Relaxed structures: amorphous Hf38Al29Lu19Si14 oxide

A learned potential made each cell by melting and quenching, and DFT then relaxed it at 0 K.

A cell of the glass, with its volume free (Al11Hf14Lu7O65Si5), relaxed in r2SCAN+rVV10:
102
Lattice="10.8177 0 0 0 10.8177 0 0 0 10.8177" pbc="T T T"
Hf 0.151 1.374 0.009
Hf 0.072 8.865 0.01
Hf 5.651 5.235 0.283
O 1.681 5.928 0.331
O 6.943 0.79 0.359
Al 3.131 6.986 0.546
O 7.274 3.592 0.712
O 9.89 10.657 0.718
O 1.615 2.584 0.869
O 9.424 5.309 0.948
O 10.018 2.895 1.22
O 9.238 8.236 1.204
Al 4.158 9.975 1.224
O 6.923 6.533 1.284
Si 8.746 3.894 1.378
Hf 0.776 4.483 1.375
O 4.93 3.509 1.471
O 3.501 8.376 1.616
O 4.256 5.88 1.839
O 5.775 9.728 1.806
Si 6.722 0.232 1.861
O 0.848 8.732 1.912
Al 6.544 3.25 2.423
O 3.329 0.021 2.45
Hf 9.955 9.886 2.622
O 6.198 1.516 2.784
Lu 2.215 1.788 2.806
O 2.224 4.269 2.817
Lu 5.395 7.586 2.841
O 7.904 10.505 2.797
O 8.185 3.922 2.91
Al 4.048 4.33 2.946
Lu 8.895 6.447 3.04
O 10.704 5.104 3.105
O 0.898 0.001 3.271
Hf 2.287 9.19 3.317
O 9.39 8.415 3.745
O 3.771 2.7 3.93
O 5.803 4.083 3.859
O 6.947 6.717 3.994
O 2.079 7.241 4.051
O 0.759 2.367 4.31
O 4.272 8.861 4.281
O 9.598 0.23 4.362
O 4.456 6.074 4.566
Al 7.909 10.771 4.583
Hf 0.812 4.306 4.651
Hf 5.323 2.122 5.042
Al 6.169 5.499 4.97
O 9.464 6.483 5.193
Si 2.995 6.562 5.183
O 2.12 10.114 5.257
Hf 0.463 0.554 5.359
O 7.302 1.418 5.379
Al 9.11 8.261 5.464
O 7.656 9.385 5.608
O 2.401 5.091 5.687
O 4.737 0.486 5.873
Hf 3.856 9.575 6.095
O 10.55 9.224 6.176
O 10.623 4.116 6.348
O 7.145 5.263 6.408
O 3.103 7.556 6.471
O 1.762 1.935 6.644
O 5.204 3.278 6.616
O 9.91 1.295 6.722
Al 8.173 1.563 6.902
Lu 9.219 5.64 7.022
O 8.858 7.885 7.366
Lu 3.357 4.116 7.549
O 8.348 3.248 7.551
O 4.904 5.682 7.564
Si 10.458 8.437 7.619
O 0.361 6.974 7.653
O 4.947 8.83 7.74
Lu 7.089 9.179 7.83
Si 2.264 1.3 8.032
Hf 10.398 2.881 7.992
O 2.631 10.528 8.011
O 7.696 0.366 8.13
Hf 6.442 4.227 8.108
Hf 3.905 7.132 8.394
O 2.455 5.714 8.613
O 3.446 2.179 8.666
O 10.681 9.432 8.848
O 0.969 1.667 8.975
O 6.475 2.371 9.109
O 10.793 4.511 9.064
Al 0.815 6.079 9.212
O 7.242 5.512 9.508
O 9.378 1.911 9.646
O 4.834 4.16 9.573
Al 7.736 1.288 9.661
O 7.485 8.488 9.73
Al 2.703 9.944 9.69
O 2.469 8.197 9.889
O 10.326 7.067 10.013
Lu 4.81 2.12 10.342
O 4.581 6.787 10.308
O 4.112 10.704 10.465
Hf 8.315 7.023 10.635
O 1.428 10.558 10.706

A cell of the glass, with its volume free (Al11Hf14Lu7O65Si5), relaxed in r2SCAN+rVV10:
102
Lattice="10.9104 0 0 0 10.9104 0 0 0 10.9104" pbc="T T T"
Hf 3.748 5.498 0.138
Hf 8.331 0.239 0.212
O 4.602 3.696 0.285
O 7.758 2.248 0.494
O 1.017 10.275 0.646
Al 7.786 5.599 0.724
O 7.924 7.345 0.883
Hf 6.039 8.354 0.932
O 4.895 6.684 1.21
Al 9.373 8.299 1.163
O 4.448 9.63 1.153
Hf 9.972 2.762 1.283
O 9.171 4.695 1.312
O 10.856 7.392 1.343
O 0.919 2.197 1.439
Lu 3.006 2.476 1.478
O 7.234 9.978 1.465
O 2.579 4.623 1.591
O 9.582 0.812 1.681
O 5.192 1.687 2.092
O 6.817 5.156 2.145
O 2.777 0.4 2.219
Lu 0.612 0.157 2.67
O 9.581 9.075 2.714
O 6.205 8.108 3.034
Hf 4.509 10.678 2.979
Si 2.334 4.906 3.206
O 9.9 3.127 3.339
Hf 8.496 4.583 3.268
O 0.882 5.47 3.393
Hf 5.488 6.105 3.354
O 7.405 2.717 3.49
Hf 7.814 9.548 3.489
O 3.562 5.89 3.585
Lu 0.184 7.441 3.568
Al 5.703 2.4 3.709
O 2.606 3.328 3.74
O 9.067 6.474 3.679
O 1.238 9.378 3.828
O 6.311 10.826 4.038
O 5.387 4.05 4.312
O 4.247 1.494 4.466
O 4.045 9.475 4.54
O 9.008 10.872 4.59
O 1.565 1.111 4.821
Si 2.803 2.162 4.902
Lu 8.796 2.213 5.019
O 6.66 6.105 4.972
O 2.035 7.32 5.122
Al 2.427 9.002 5.059
O 7.814 8.548 5.283
O 8.401 4.423 5.421
Hf 8.561 6.685 5.638
Al 6.553 4.296 5.671
O 10.592 6.743 5.805
Lu 5.86 9.56 5.885
O 1.758 4.883 6.073
O 6.711 2.453 6.2
Si 1.251 6.41 6.182
Si 9.247 10.568 6.214
O 2.812 2.615 6.505
O 9.888 1.147 6.55
O 10.426 9.622 6.711
O 2.334 9.491 6.753
Lu 1.041 0.35 6.901
O 7.765 10.621 6.919
O 5.845 4.952 7.142
Al 1.369 3.609 7.273
O 5.503 8.001 7.355
O 8.208 6.217 7.639
O 1.618 6.948 7.729
O 5.322 10.684 7.683
O 10.848 4.649 7.765
Hf 6.776 1.277 7.877
Lu 4.249 3.862 7.972
O 0.591 2.182 8.067
O 8.652 2.696 8.289
Al 1.957 8.769 8.355
Hf 6.285 6.449 8.463
O 2.284 4.222 8.715
Al 5.102 9.183 8.654
Hf 9.157 4.799 8.835
Si 10.097 2.128 8.907
O 5.618 2.584 8.909
Al 1.154 5.582 8.88
O 1.523 10.608 9.012
O 4.622 5.657 9.246
O 3.495 9.032 9.371
O 9.886 0.65 9.591
O 0.673 8.451 9.594
O 10.469 5.991 9.789
O 6.105 8.236 9.804
O 6.741 0.462 9.86
O 7.438 5.33 9.948
Al 0.072 10.092 10.032
O 10.187 3.245 10.119
O 2.029 6.296 10.354
O 3.805 1.204 10.678
Al 0.54 7.12 10.706
O 9.434 9.438 10.749
Hf 5.781 2.09 10.909
Hf 2.884 10.419 10.858

A cell of the glass, with its volume free (Al11Hf14Lu7O65Si5), relaxed in r2SCAN+rVV10:
102
Lattice="10.6852 0 0 0 10.6852 0 0 0 10.6852" pbc="T T T"
Al 8.896 8.316 0.241
O 9.62 6.712 0.28
O 6.191 5.836 0.422
O 2.788 2.06 0.943
Si 10.479 3.994 0.918
Al 3.477 0.342 1.046
O 5.298 0.761 0.997
Hf 2.551 6.137 1.088
O 4.026 7.615 1.22
O 1.629 10.586 1.341
O 10.629 2.432 1.431
O 1.04 4.861 1.426
O 6.52 3.243 1.573
O 1.286 7.834 1.593
O 9.12 4.436 1.668
Al 1.357 1.54 1.877
Al 5.902 4.874 1.874
O 8.35 8.475 1.861
O 4.083 4.921 2.125
O 7.391 0.63 2.37
Lu 8.429 2.51 2.393
Lu 8.839 6.399 2.455
Si 5.715 0.385 2.596
O 3.926 10.522 2.704
O 6.904 5.722 3.112
O 6.072 9.509 3.12
O 2.728 6.688 3.314
Lu 4.219 8.381 3.259
Hf 8.147 9.729 3.481
Hf 1.018 7.901 3.592
O 1.604 1.597 3.684
O 10.617 6.193 3.673
O 9.634 1.17 3.818
O 5.35 1.478 3.805
Al 3.585 5.247 3.81
O 10.036 8.959 3.977
O 7.735 2.883 4.427
Si 0.226 1.958 4.5
O 10.506 3.532 4.513
O 7.824 7.863 4.522
O 5.069 4.814 4.627
O 2.439 9.185 4.557
Lu 3.488 0.572 4.79
O 2.378 4.718 4.985
O 5.007 7.464 5.05
Hf 5.865 2.989 5.119
Hf 6.625 6.245 5.151
O 7.825 10.583 5.34
Hf 0.225 5.254 5.523
O 3.84 2.558 5.666
O 0.778 7.375 5.681
Hf 8.592 1.667 5.872
O 9.086 6.027 5.885
Hf 9.392 8.098 5.858
O 0.01 1.476 6.054
Si 2.915 3.763 6.234
O 4.86 10.042 6.2
O 6.861 4.535 6.387
O 6.537 1.8 6.517
O 10.569 9.633 6.472
Hf 1.748 9.026 6.565
O 2.332 0.364 6.687
O 1.506 3.262 6.794
Al 4.973 8.18 6.765
O 6.445 7.083 7.074
O 3.251 7.738 7.23
O 3.72 4.646 7.302
O 8.036 9.018 7.269
Hf 6.642 10.578 7.335
Al 1.339 1.683 7.549
O 8.928 3.325 7.555
O 0.898 5.631 7.605
Si 7.7 4.384 7.765
O 8.429 0.85 7.871
Al 7.812 7.491 8.215
O 9.741 7.666 8.182
Hf 2.792 6.043 8.373
O 5.368 9.064 8.36
Lu 9.88 10.035 8.421
Lu 3.744 0.003 8.451
O 8.313 5.726 8.484
O 1.533 9.496 8.608
O 0.101 1.377 8.766
O 2.731 1.909 8.823
O 5.714 0.895 8.925
O 6.707 3.856 8.945
Al 9.402 2.396 9.082
Hf 10.35 6.046 9.206
O 4.654 6.353 9.167
Al 5.531 4.937 9.753
O 7.532 8.223 9.828
O 10.242 3.993 9.947
O 1.622 7.037 9.904
O 2.605 4.757 10.048
Al 3.056 3.042 10.137
O 4.754 3.425 10.248
Lu 5.405 7.993 10.315
O 8.309 2.024 10.419
Hf 6.333 2.126 10.431
O 3.489 9.825 10.42
O 10.157 9.444 10.491
Hf 1.459 9.075 10.632

A cell of the glass, with its volume free (Al9Hf14Lu7O62Si5), relaxed in r2SCAN+rVV10:
97
Lattice="10.584 0 0 0 10.584 0 0 0 10.584" pbc="T T T"
Al 5.317 8.075 0.045
O 9.248 2.753 0.113
O 8.694 7.047 0.126
O 4.377 4.254 0.288
O 3.846 1.159 0.357
O 10.568 0.232 0.487
Al 9.045 1.012 0.626
Al 2.222 8.05 0.582
Si 10.121 6.826 0.811
Hf 1.951 0.518 0.937
O 1.524 2.612 0.93
O 10.407 5.143 0.86
Hf 5.825 0.603 1.138
O 7.647 4.941 1.147
Al 9.094 4.055 1.386
Lu 2.442 4.566 1.547
O 7.726 0.544 1.563
O 5.232 9.02 1.552
O 5.732 2.607 1.706
Hf 5.765 4.863 1.793
O 2.345 6.699 1.823
O 2.364 9.209 1.939
O 10.247 7.442 2.389
O 5.414 6.663 2.555
O 9.449 3.205 2.834
O 1.535 0.744 2.866
Si 5.747 8.191 2.875
O 5.161 0.585 3.02
O 4.121 4.309 2.974
O 7.318 8.443 3.059
O 1.519 4.326 3.441
O 6.594 4.121 3.505
Hf 1.588 7.681 3.472
Hf 5.336 2.494 3.745
Lu 0.784 2.412 3.808
Lu 3.331 0.069 3.938
O 8.581 5.794 4.031
Hf 8.835 7.664 4.029
O 4.968 8.623 4.249
O 3.253 2.296 4.287
Hf 8.353 3.812 4.472
Hf 3.088 4.559 4.675
O 7.029 1.982 4.834
O 2.097 9.186 4.75
O 2.265 6.385 4.857
O 0.093 7.811 4.938
O 9.048 9.808 4.969
O 9.575 2.013 5.101
O 4.95 6.042 5.433
O 4.573 0.577 5.724
Al 5.489 7.693 5.653
Hf 0.415 9.816 5.727
O 1.382 1.149 5.811
O 4.712 3.555 5.786
O 9.911 4.323 5.819
Hf 8.184 0.788 5.916
O 7.27 7.822 6.024
O 7.126 4.555 6.087
O 1.88 3.802 6.243
Si 5.577 4.833 6.334
Lu 0.865 5.966 6.546
Lu 3.236 2.107 6.784
Hf 0.004 2.549 6.892
O 4.726 8.643 6.976
Si 4.971 10.294 7.005
O 9.901 0.428 7.083
O 9.538 6.866 7.071
O 6.561 0.058 7.314
Si 8.175 7.657 7.424
O 1.112 9.021 7.446
O 8.506 2.499 7.563
Lu 8.585 4.88 7.554
O 5.233 5.213 7.842
O 2.633 6.649 7.864
O 3.771 0.059 8.042
O 0.018 4.333 8.188
O 8.518 9.032 8.218
Hf 2.89 8.668 8.293
O 7.416 6.641 8.402
O 3.714 3.196 8.64
O 0.868 1.828 8.691
Al 7.29 10.121 8.882
Lu 10.524 10.147 8.981
Hf 3.79 5.387 9.152
Al 7.797 2.515 9.264
O 7.639 4.279 9.333
O 8.458 0.683 9.521
O 6.182 1.887 9.783
Hf 0.642 3.456 9.877
O 6.046 9.472 9.854
O 2.038 9.621 9.906
O 2.017 4.881 9.972
O 3.651 7.663 10.037
Al 4.546 2.59 10.087
Al 7.467 5.908 10.105
O 5.798 6.391 10.497
O 0.642 7.596 10.508

A cell of the glass, with its volume free (Al11Hf14Lu7O65Si5), relaxed in r2SCAN+rVV10:
102
Lattice="11.0881 0 0 0 11.0881 0 0 0 11.0881" pbc="T T T"
O 8.136 6.198 0.011
O 3.91 1.016 0.069
O 7.643 1.845 0.078
O 10.597 3.442 0.127
O 5.952 4.624 0.085
O 9.571 8.577 0.168
Hf 5.928 0.487 0.271
Al 8.898 10.229 0.423
O 2.489 9.136 0.541
O 7.177 10.026 0.708
Hf 0.444 8.11 0.889
O 2.053 6.722 1.176
O 3.894 3.47 1.319
O 6.149 7.396 1.43
O 4.923 9.986 1.511
Si 0.237 3.062 1.556
O 1.397 1.907 1.661
O 10.594 6.64 1.782
Si 3.42 9.499 1.838
O 9.187 0.03 1.929
Hf 3.323 1.705 1.973
O 6.01 1.656 2.019
Hf 8.159 1.825 2.035
O 7.921 3.893 2.008
Al 6.496 9.039 2.076
Lu 8.441 6.525 2.157
Lu 5.657 4.151 2.301
O 10.115 2.479 2.496
O 0.838 4.246 2.471
O 0.329 9.247 2.539
Si 2.798 6.649 2.624
O 8.257 8.592 2.62
O 2.713 10.689 2.749
O 3.45 8.175 2.822
O 4.089 5.722 2.923
Al 0.171 5.696 3.125
O 7.019 5.723 3.537
Hf 9.552 9.781 3.586
O 3.878 2.181 3.838
O 9.689 5.407 3.832
O 1.644 6.496 3.813
O 5.984 8.987 3.813
Al 1.366 10.057 3.773
O 8.088 2.037 4.07
Lu 5.447 6.979 4.175
O 0.042 0.041 4.283
O 5.981 3.636 4.401
Hf 8.195 4.173 4.354
Lu 11.033 2.161 4.456
O 7.951 10.44 4.755
Si 4.937 2.562 4.981
O 9.949 8.577 5.042
O 1.639 9.042 5.2
Al 7.535 0.944 5.271
O 1.705 2.785 5.293
Al 6.784 9.241 5.385
O 5.783 1.262 5.499
O 9.663 3.184 5.664
O 4.203 7.471 5.794
O 6.881 7.597 6.039
Hf 2.311 7.136 6.105
O 7.73 4.664 6.209
Al 0.089 9.053 6.159
O 4.179 3.347 6.323
O 2.313 5.184 6.334
Si 2.45 3.587 6.432
O 5.977 9.916 6.812
O 8.079 1.063 6.931
O 0.529 7.569 7.014
O 10.929 10.362 7.236
Hf 8.503 3.085 7.349
Lu 7.829 6.304 7.535
Hf 5.936 0.683 7.671
O 6.464 2.773 7.746
Lu 5.169 7.978 7.721
O 3.988 0.827 7.915
O 2.025 3.024 7.896
Al 5.254 4.018 7.886
O 5.679 5.727 8.081
O 2.976 7.553 8.091
O 10.165 2.451 8.406
Al 0.138 7.003 8.603
O 9.521 7.234 8.636
Hf 10.574 0.495 8.671
O 8.417 4.507 8.783
O 0.534 5.362 8.899
O 4.42 3.35 9.277
O 7.091 7.648 9.265
Hf 3.056 1.721 9.362
Hf 0.586 3.542 9.41
O 6.263 0.183 9.483
O 1.15 1.109 9.524
O 0.851 7.877 9.972
O 4.748 8.269 9.967
Hf 2.918 7.573 10.119
Al 8.673 7.568 10.092
O 9.463 10.921 10.058
O 2.261 3.449 10.471
O 3.91 5.918 10.55
Hf 5.92 6.664 10.679
Lu 8.051 3.972 10.791
Al 3.919 4.175 10.776

A cell of the glass, with its volume free (Al11Hf14Lu7O65Si5), relaxed in r2SCAN+rVV10:
102
Lattice="10.6725 0 0 0 10.6725 0 0 0 10.6725" pbc="T T T"
O 1.396 6.047 0.121
O 1.298 1.38 0.158
Al 7.578 3.091 0.152
Si 4.906 4.118 0.219
Lu 3.883 6.884 0.276
Al 7.189 6.875 0.338
Lu 6.356 10.379 0.438
O 4.25 0.004 0.594
O 7.535 1.415 0.6
Hf 10.106 5.003 0.698
O 6.378 4.157 0.869
O 10.085 9.073 0.944
O 3.742 4.777 1.12
O 8.942 3.498 1.201
O 8.541 6.262 1.242
Hf 1.046 7.942 1.176
O 5.796 6.844 1.421
O 0.82 3.671 1.523
Si 1.08 2.063 1.59
Al 3.837 0.95 1.962
O 10.591 1.188 2.306
O 5.104 2.096 2.256
O 0.134 6.269 2.278
O 2.89 7.271 2.297
O 2.447 1.972 2.507
Lu 2.128 5.15 2.468
O 6.762 10.368 2.558
Lu 8.42 1.567 2.716
O 1.374 9.262 2.735
Hf 8.913 6.623 3.253
Al 0.193 10.432 3.349
Hf 5.601 6.398 3.424
O 4.905 8.484 3.438
Al 3.053 8.833 3.421
O 3.554 10.624 3.399
Si 5.417 3.005 3.508
O 4.703 4.493 3.534
Si 6.313 9.299 3.649
O 7.33 7.984 3.723
O 6.986 2.852 3.916
O 7.31 5.47 3.853
O 9.201 10.482 3.937
O 9.975 8.003 4.178
O 9.562 2.839 4.318
Al 2.85 1.281 4.523
O 1.808 5.56 4.548
O 1.13 0.491 4.713
O 4.569 2.376 4.829
O 9.678 5.554 4.802
O 4.486 6.476 5.075
O 2.471 8.381 5.127
O 6.433 9.907 5.148
O 2.025 2.786 5.237
Hf 8.221 4.118 5.244
Hf 0.553 6.91 5.404
Lu 3.366 4.537 5.577
Hf 8.805 9.246 5.564
Hf 0.126 2.269 5.801
O 3.515 0.289 5.939
O 6.315 4.163 6.17
O 0.032 8.916 6.245
Al 5.228 10.585 6.274
Al 5.468 2.662 6.371
Hf 1.669 10 6.496
Hf 3.82 7.552 6.637
O 8.713 0.128 6.662
O 8.711 2.707 6.737
O 6.138 1.237 6.981
O 2.759 5.954 7.155
O 10.658 6.449 7.212
O 8.138 8.002 7.163
O 0.595 0.869 7.255
O 8.327 5.194 7.284
O 4.995 9.208 7.314
O 0.309 3.571 7.404
O 4.348 3.448 7.47
O 5.519 6.774 7.49
O 2.5 8.744 7.778
Hf 6.304 5.026 8.09
Al 9.091 6.686 8.109
Al 9.176 3.747 8.174
Hf 8.101 0.999 8.254
Hf 6.525 8.383 8.443
O 2.865 1.058 8.59
Lu 1.271 5.401 8.626
Al 3.611 2.633 8.852
O 6.646 10.397 8.945
Hf 0.891 1.944 8.957
O 7.385 3.421 9.045
O 9.575 2.235 9.162
O 2.133 3.522 9.21
O 7.352 6.472 9.271
O 9.258 10.327 9.344
O 9.849 4.973 9.379
O 9.834 7.666 9.443
Lu 3.558 9.836 9.397
O 4.915 5.241 9.652
O 5.119 8.332 9.911
O 4.638 2.671 10.231
Si 9.287 8.984 10.202
O 2.398 8.515 10.564
O 7.683 8.598 10.621
